Relaxed crystal structures

LaPtSb (F-43m), relaxed in r2SCANh:
{"group": "F-43m", "cell": {"a": 6.825}, "sites": [["La", "4a", 0, 0, 0], ["Pt", "4c", 0.25, 0.25, 0.25], ["Sb", "4b", 0.5, 0.5, 0.5]]}

PaOsSb (F-43m), relaxed in r2SCAN:
{"group": "F-43m", "cell": {"a": 6.579}, "sites": [["Pa", "4a", 0, 0, 0], ["Os", "4c", 0.25, 0.25, 0.25], ["Sb", "4b", 0.5, 0.5, 0.5]]}
